Relaxed point defects in PdSiSe3 (C2/m)

Each is one defect in a periodic cell, named by the atoms that it adds and removes. Nearby atoms may have rearranged, and its site needn't be the most stable one. Unless it was free, the lattice is the bulk crystal's, which may come from another functional.

One interstitial Pd atom (Pd11Se30Si10, charge +2), loosely relaxed in r2SCAN+rVV10:
51
Lattice="-2.8211 0 9.055 7.3011 -8.9466 0.2147 7.3011 8.9466 0.2147" pbc="T T T"
Se 5.28 -5.385 0.508
Se 5.264 -1.793 0.497
Se 5.29 1.798 0.522
Se 5.06 5.429 0.634
Se 12.401 -0.061 0.833
Pd 10.356 -1.855 1.658
Si 5.588 -3.573 1.914
Si 5.559 -0.01 1.933
Si 5.443 -7.12 2.002
Si 5.422 3.536 2.021
Si 5.878 7.161 1.964
Se 7.973 7.143 2.744
Se 7.58 -7.186 2.773
Se 7.728 -3.589 2.761
Se 7.692 -0.012 2.783
Se 7.564 3.591 2.79
Se 3.823 -3.598 3.371
Se 3.783 -0.004 3.375
Se 3.635 3.56 3.443
Se 10.951 1.787 3.642
Se 11.519 -1.809 3.772
Pd 0.317 -0.034 4.226
Pd 7.663 -1.807 4.446
Pd 7.586 -5.381 4.453
Pd 7.562 1.784 4.462
Pd 7.624 5.381 4.453
Pd 4.198 -5.381 5.007
Pd 4.235 -1.804 4.973
Pd 4.153 1.774 5.018
Pd 4.219 5.297 5.083
Pd 11.509 0.051 5.281
Se 0.699 1.758 5.832
Se 0.829 -1.796 5.864
Se 8.132 -3.592 6.06
Se 8.103 -0.013 6.064
Se 7.974 3.582 6.064
Se 4.141 -3.595 6.646
Se 4.118 -0.015 6.646
Se 4.087 -7.129 6.739
Se 4.204 7.152 6.732
Se 4.045 3.531 6.753
Si 6.284 -3.715 7.383
Si 6.258 0.083 7.397
Si 6.241 -7.207 7.512
Si 6.2 3.57 7.517
Si 6.341 7.141 7.522
Se -0.786 -0.012 8.75
Se 6.149 -1.832 8.763
Se 6.552 -5.396 8.911
Se 6.503 1.771 8.93
Se 6.495 5.347 8.95

One interstitial Pd atom (Pd11Se30Si10, charge +4), loosely relaxed in r2SCAN+rVV10:
51
Lattice="-2.8211 0 9.055 7.3011 -8.9466 0.2147 7.3011 8.9466 0.2147" pbc="T T T"
Se 5.286 -5.28 0.538
Se 5.217 1.803 0.498
Se 5.307 5.366 0.485
Se 5.209 -1.859 0.562
Se 12.527 -0.002 0.707
Si 5.516 3.6 1.942
Si 5.508 7.149 1.938
Si 5.556 -7.207 1.963
Si 5.485 0.06 1.974
Si 5.179 -3.575 2.132
Se 7.672 -7.233 2.792
Se 7.377 -3.592 2.826
Se 7.615 0.043 2.78
Se 7.632 3.55 2.812
Se 7.621 7.141 2.802
Se 3.674 -0.006 3.383
Se 3.736 3.603 3.38
Se 3.44 -3.592 3.545
Se 11.034 -1.805 3.601
Se 11.045 1.808 3.586
Pd 0.227 -0.045 4.293
Pd 7.631 -5.431 4.425
Pd 7.617 -1.75 4.419
Pd 7.51 1.795 4.508
Pd 7.512 5.352 4.476
Pd 4.252 1.819 4.968
Pd 4.267 5.37 5.004
Pd 4.158 -5.417 5.061
Pd 4.149 -1.74 5.053
Pd 11.569 -0.018 5.185
Se 8.338 -3.577 5.933
Se 0.743 -1.827 5.884
Se 0.804 1.78 5.878
Se 8.032 -0.03 6.109
Se 8.045 3.58 6.094
Se 4.161 -7.213 6.698
Se 4.402 -3.576 6.654
Se 4.105 0.062 6.687
Se 4.157 3.579 6.676
Se 4.147 7.174 6.666
Si 6.6 -3.6 7.348
Si 6.293 -7.231 7.501
Si 6.22 0.035 7.518
Si 6.269 3.572 7.542
Si 6.263 7.123 7.535
Se -0.741 -0.026 8.765
Se 6.572 -5.317 8.917
Se 6.488 -1.895 8.941
Se 6.552 1.777 8.988
Se 6.47 5.357 8.993
Pd 4.478 -3.587 9.267

One interstitial Pd atom (Pd11Se30Si10), relaxed in r2SCAN+rVV10:
51
Lattice="-2.8211 0 9.055 7.3011 -8.9466 0.2147 7.3011 8.9466 0.2147" pbc="T T T"
Pd 7.324 -4.328 0.242
Se 5.042 -5.419 0.543
Se 5.262 -1.736 0.513
Se 5.312 1.819 0.504
Se 5.274 5.38 0.518
Se 12.595 -0.016 0.724
Si 5.505 -3.552 1.908
Si 5.463 -7.201 1.973
Si 5.482 0.047 1.961
Si 5.487 3.598 1.955
Si 5.48 7.16 1.962
Se 7.579 -7.139 2.815
Se 7.586 0.026 2.84
Se 7.592 3.594 2.835
Se 7.591 7.153 2.823
Se 7.594 -3.565 2.863
Se 3.671 0.03 3.35
Se 3.722 -3.563 3.369
Se 3.68 3.583 3.356
Se 10.975 -1.778 3.583
Se 10.968 1.776 3.595
Pd 0.267 0.003 4.274
Pd 7.557 -5.366 4.518
Pd 7.563 -1.755 4.532
Pd 7.57 1.811 4.518
Pd 7.58 5.378 4.51
Pd 4.225 -5.37 4.96
Pd 4.218 -1.761 4.955
Pd 4.209 1.804 4.964
Pd 4.196 5.374 4.96
Pd 11.501 0 5.198
Se 0.793 -1.774 5.889
Se 0.801 1.774 5.876
Se 8.066 -3.561 6.113
Se 8.109 0.041 6.133
Se 8.097 3.599 6.121
Se 4.198 -3.574 6.625
Se 4.196 0.023 6.646
Se 4.184 3.591 6.638
Se 4.177 7.15 6.647
Se 4.188 -7.143 6.661
Si 6.305 -7.221 7.495
Si 6.301 0.035 7.522
Si 6.288 3.584 7.521
Si 6.287 7.145 7.511
Si 6.284 -3.571 7.58
Se -0.823 -0.024 8.749
Se 6.753 -5.437 8.928
Se 6.519 -1.744 8.97
Se 6.478 1.816 8.975
Se 6.474 5.373 8.957

One interstitial Pd atom (Pd11Se30Si10, charge -2), loosely relaxed in r2SCAN+rVV10:
51
Lattice="-2.8211 0 9.055 7.3011 -8.9466 0.2147 7.3011 8.9466 0.2147" pbc="T T T"
Se 5.436 5.409 0.394
Se 5.301 -5.275 0.501
Se 5.32 1.718 0.542
Se 5.255 -1.771 0.571
Se 12.762 0.146 0.575
Si 5.436 -7.093 1.896
Si 5.503 -3.547 1.991
Si 5.427 -0.004 2.043
Si 5.391 3.502 2.01
Si 12.739 -1.639 2.06
Pd 4.326 5.403 2.729
Se 7.515 -7.116 2.839
Se 7.615 -3.56 2.848
Se 7.557 0.001 2.842
Se 7.548 3.57 2.816
Se 7.544 7.229 2.787
Se 10.762 -1.231 3.234
Se 3.726 -3.57 3.425
Se 3.482 3.178 3.396
Se 3.672 -0.073 3.506
Se 10.936 1.927 3.546
Pd 0.251 0.024 4.282
Pd 7.597 5.392 4.448
Pd 7.579 -5.345 4.531
Pd 7.609 -1.776 4.533
Pd 7.577 1.809 4.507
Pd 4.264 -5.361 5.01
Pd 4.272 -1.84 5.083
Pd 11.513 0.085 5.09
Pd 4.068 1.691 5.2
Pd 4.999 4.621 5.344
Se 0.872 -1.758 5.868
Se 0.754 1.796 5.912
Se 8.177 -3.564 6.129
Se 8.114 0.022 6.115
Se 8.059 3.626 6.066
Se 4.403 6.997 6.244
Se 4.204 -7.174 6.666
Se 4.297 -3.626 6.748
Se 4.225 -0.108 6.823
Se 3.753 3.343 7.033
Si 6.021 3.715 7.315
Si 6.298 7.16 7.43
Si 6.284 -7.162 7.563
Si 6.413 -3.568 7.583
Si 6.357 0.031 7.581
Se -0.788 -0.03 8.722
Se 6.595 1.916 8.826
Se 6.475 5.394 8.882
Se 6.565 -5.375 9.01
Se 6.611 -1.77 9.018

One interstitial Pd atom (Pd11Se30Si10, charge -1, atomic moments summing to 0.8 μB), relaxed in r2SCAN+rVV10:
51
Lattice="-2.8211 0 9.055 7.3011 -8.9466 0.2147 7.3011 8.9466 0.2147" pbc="T T T"
Pd 7.329 -4.315 0.244
Se 5.043 -5.419 0.546
Se 5.24 -1.728 0.508
Se 5.302 1.827 0.49
Se 5.268 5.38 0.522
Se 12.574 -0.021 0.711
Si 5.513 -3.548 1.904
Si 5.458 -7.207 1.966
Si 5.477 0.058 1.951
Si 5.48 3.594 1.954
Si 5.471 7.166 1.964
Se 7.574 -7.143 2.792
Se 7.581 0.036 2.818
Se 7.581 3.588 2.83
Se 7.578 7.162 2.822
Se 7.582 -3.568 2.872
Se 3.667 0.043 3.336
Se 3.669 3.572 3.349
Se 3.727 -3.568 3.366
Se 10.968 -1.773 3.582
Se 10.961 1.771 3.58
Pd 0.268 0.019 4.273
Pd 7.548 -5.393 4.531
Pd 7.554 -1.722 4.539
Pd 7.569 1.803 4.514
Pd 7.569 5.377 4.515
Pd 4.237 -1.751 4.947
Pd 4.242 -5.388 4.955
Pd 4.211 1.797 4.963
Pd 4.202 5.365 4.956
Pd 11.5 0.011 5.201
Se 0.805 -1.765 5.894
Se 0.818 1.757 5.902
Se 8.063 -3.558 6.116
Se 8.104 3.587 6.123
Se 8.13 0.064 6.155
Se 4.209 -3.583 6.623
Se 4.192 3.581 6.643
Se 4.188 7.149 6.648
Se 4.201 -7.145 6.677
Se 4.208 0.026 6.653
Si 6.318 -7.229 7.504
Si 6.314 0.045 7.525
Si 6.296 3.575 7.519
Si 6.296 7.146 7.506
Si 6.289 -3.574 7.581
Se -0.837 -0.036 8.758
Se 6.756 -5.443 8.936
Se 6.503 -1.739 8.971
Se 6.474 1.819 8.99
Se 6.477 5.368 8.953

One interstitial Pd atom (Pd11Se30Si10, charge +1, atomic moments summing to 0.8 μB), loosely relaxed in r2SCAN+rVV10:
51
Lattice="-2.8211 0 9.055 7.3011 -8.9466 0.2147 7.3011 8.9466 0.2147" pbc="T T T"
Se 5.373 -5.381 0.468
Se 5.324 -1.769 0.476
Se 5.29 1.795 0.519
Se 5.101 5.378 0.59
Se 12.619 -0.002 0.723
Pd 9.985 -3.548 1.75
Si 5.531 -7.147 1.947
Si 5.567 -3.57 1.861
Si 5.512 0.001 1.955
Si 5.492 3.535 2.001
Si 5.584 7.214 1.982
Se 7.633 -7.162 2.841
Se 7.619 0.005 2.845
Se 7.6 3.578 2.84
Se 7.683 7.131 2.818
Se 7.664 -3.577 2.881
Se 3.81 -3.583 3.328
Se 3.707 -0.008 3.351
Se 3.654 3.617 3.382
Se 11.073 -1.797 3.602
Se 11.021 1.783 3.558
Pd 0.284 -0.022 4.288
Pd 7.598 -5.38 4.532
Pd 7.614 -1.778 4.53
Pd 7.55 1.787 4.526
Pd 7.585 5.36 4.515
Pd 4.228 -5.376 4.942
Pd 4.258 -1.79 4.94
Pd 4.158 1.786 4.978
Pd 4.227 5.372 5.012
Pd 11.526 0.025 5.206
Se 0.802 -1.802 5.905
Se 0.755 1.754 5.893
Se 8.11 -3.568 6.136
Se 8.106 0.009 6.133
Se 8.047 3.577 6.127
Se 4.155 -3.589 6.603
Se 4.185 -0.013 6.628
Se 4.109 -7.127 6.662
Se 4.126 3.578 6.673
Se 4.188 7.174 6.667
Si 6.237 -7.231 7.498
Si 6.252 -3.59 7.464
Si 6.275 0.044 7.505
Si 6.239 3.569 7.533
Si 6.298 7.134 7.532
Se -0.815 -0.022 8.758
Se 6.488 -5.377 8.897
Se 6.353 -1.814 8.934
Se 6.473 1.795 8.982
Se 6.435 5.353 8.982

One interstitial Pd atom (Pd11Se30Si10, charge +3, atomic moments summing to 0.8 μB), relaxed in r2SCAN+rVV10:
51
Lattice="-2.8211 0 9.055 7.3011 -8.9466 0.2147 7.3011 8.9466 0.2147" pbc="T T T"
Se 5.235 1.793 0.512
Se 5.291 5.366 0.5
Se 5.224 -5.312 0.558
Se 5.187 -1.842 0.568
Se 12.52 -0.005 0.727
Si 5.519 -7.204 1.977
Si 5.483 0.05 1.982
Si 5.508 3.592 1.951
Si 5.494 7.148 1.952
Si 5.186 -3.576 2.106
Se 7.649 -7.223 2.774
Se 7.384 -3.592 2.796
Se 7.621 0.039 2.767
Se 7.625 3.563 2.806
Se 7.609 7.143 2.805
Se 3.681 -0.013 3.401
Se 3.724 3.59 3.385
Se 3.463 -3.588 3.549
Se 11.012 -1.802 3.605
Se 11.02 1.804 3.617
Pd 0.257 -0.034 4.279
Pd 7.63 -5.423 4.406
Pd 7.629 -1.756 4.401
Pd 7.545 1.795 4.49
Pd 7.541 5.355 4.48
Pd 4.227 1.81 4.985
Pd 4.237 5.368 4.998
Pd 4.147 -5.413 5.081
Pd 4.149 -1.746 5.071
Pd 11.531 -0.02 5.202
Se 8.314 -3.582 5.93
Se 0.755 -1.815 5.879
Se 0.797 1.791 5.862
Se 8.057 -0.026 6.078
Se 8.066 3.576 6.087
Se 4.156 -7.211 6.711
Se 4.394 -3.576 6.684
Se 4.128 0.053 6.704
Se 4.168 3.58 6.673
Se 4.152 7.159 6.673
Si 6.592 -3.596 7.375
Si 6.296 -7.222 7.496
Si 6.258 0.03 7.503
Si 6.283 3.573 7.527
Si 6.27 7.129 7.526
Se -0.758 -0.018 8.751
Se 6.59 -5.332 8.912
Se 6.555 -1.862 8.924
Se 6.559 1.778 8.966
Se 6.486 5.355 8.978
Pd 4.478 -3.585 9.267
